Relaxed surfaces of CsY3F10 (Fm-3m)

Miller indices refer to the conventional cell with roughly a = 11.7 Å. A slab's termination, or an adsorbate's site, needn't be the most stable one. Unless it was free, the lattice is the bulk crystal's, which may come from another functional.

A (111) slab (4 Cs, 40 F and 12 Y atoms), relaxed in r2SCAN+rVV10:
56
Lattice="8.2239 0 0 -4.112 7.1221 0 0 0 28.3483" pbc="T T F"
F 0 1.833 8.143
F -2.525 6.206 8.143
F 2.525 6.206 8.143
F 4.112 0.766 8.525
F 2.719 3.178 8.525
F 5.505 3.178 8.525
Cs 0 4.748 8.908
Y 1.938 1.119 9.085
Y 6.286 1.119 9.085
Y 4.112 4.885 9.085
F 0 0 9.861
F 2.763 0.024 10.801
F 5.461 0.024 10.801
F 1.402 2.381 10.801
F 6.822 2.381 10.801
F 2.751 4.717 10.801
F 5.473 4.717 10.801
F 0 4.748 11.888
Y -1.964 3.614 12.544
Y 1.964 3.614 12.544
Y 0 7.016 12.544
Cs 0 0 12.591
F 2.752 1.589 13.017
F 5.472 1.589 13.017
F 4.112 3.944 13.017
F 0 2.71 13.435
F -1.765 5.767 13.435
F 1.765 5.767 13.435
F -1.765 3.729 14.913
F 1.765 3.729 14.913
F 0 6.786 14.913
F 1.36 0.785 15.331
F 6.864 0.785 15.331
F 4.112 5.552 15.331
Cs 4.112 2.374 15.758
Y 0 2.48 15.804
Y -1.964 5.882 15.804
Y 1.964 5.882 15.804
F 0 4.748 16.46
F -1.349 2.35 17.547
F 1.349 2.35 17.547
F -2.751 4.779 17.547
F 2.751 4.779 17.547
F -1.402 7.115 17.547
F 1.402 7.115 17.547
F 4.112 2.374 18.488
Y 2.174 1.255 19.263
Y 6.05 1.255 19.263
Y 4.112 4.612 19.263
Cs 0 4.748 19.44
F 0 1.608 19.823
F -2.719 6.318 19.823
F 2.719 6.318 19.823
F 4.112 0.541 20.206
F 2.525 3.291 20.206
F 5.699 3.291 20.206

A (111) slab (6 Cs, 60 F and 18 Y atoms), relaxed in r2SCAN+rVV10 with the first 34 atoms held:
84
Lattice="8.2239 0 0 -4.112 7.1221 0 0 0 35.0631" pbc="T T F"
F 0 2.681 13.443
F -1.79 5.781 13.443
F 1.79 5.781 13.443
F -1.79 3.715 14.905
F 1.79 3.715 14.905
F 0 6.815 14.905
F 1.357 0.784 15.315
F 6.867 0.784 15.315
F 4.112 5.555 15.315
Y 0 2.47 15.785
Y -1.973 5.887 15.785
Y 1.973 5.887 15.785
Cs 4.112 2.374 15.853
F 0 4.748 16.366
F 2.714 0 17.532
F 5.51 0 17.532
F -1.357 2.351 17.532
F 1.357 2.351 17.532
F -2.755 4.772 17.532
F 2.755 4.772 17.532
F 4.112 2.374 18.697
Cs 0 4.748 19.21
Y 2.139 1.235 19.278
Y 6.085 1.235 19.278
Y 4.112 4.653 19.278
F 0 1.567 19.748
F -2.755 6.339 19.748
F 2.755 6.339 19.748
F 4.112 0.307 20.158
F 2.322 3.407 20.158
F 5.902 3.407 20.158
F 2.322 1.341 21.62
F 5.902 1.341 21.62
F 4.112 4.441 21.62
F 0 1.837 8.15
F -2.521 6.204 8.15
F 2.521 6.204 8.15
F 4.112 0.766 8.531
F 2.719 3.178 8.531
F 5.505 3.178 8.531
Cs 0 4.748 8.928
Y 1.938 1.119 9.09
Y 6.285 1.119 9.09
Y 4.112 4.884 9.09
F 0 0 9.858
F 2.764 0.025 10.808
F 5.46 0.025 10.808
F 1.403 2.381 10.808
F 6.821 2.381 10.808
F 2.751 4.716 10.808
F 5.473 4.716 10.808
F 0 4.748 11.924
Cs 0 0 12.577
Y -1.97 3.611 12.555
Y 1.97 3.611 12.555
Y 0 7.022 12.555
F 2.755 1.591 13.026
F 5.469 1.591 13.026
F 4.112 3.941 13.026
F 0 3.181 22.037
F -1.357 5.531 22.037
F 1.357 5.531 22.037
Cs 0 0 22.486
Y 4.112 0.1 22.509
Y 2.142 3.511 22.509
Y 6.082 3.511 22.509
F 4.112 2.374 23.139
F -1.361 2.406 24.255
F 1.361 2.406 24.255
F -2.709 4.741 24.255
F 2.709 4.741 24.255
F -1.348 7.097 24.255
F 1.348 7.097 24.255
F 0 0 25.205
Y 0 2.238 25.973
Y -2.173 6.003 25.973
Y 2.173 6.003 25.973
Cs 4.112 2.374 26.135
F -1.393 3.944 26.532
F 1.393 3.944 26.532
F 0 6.356 26.532
F 1.591 0.918 26.913
F 6.633 0.918 26.913
F 4.112 5.286 26.913
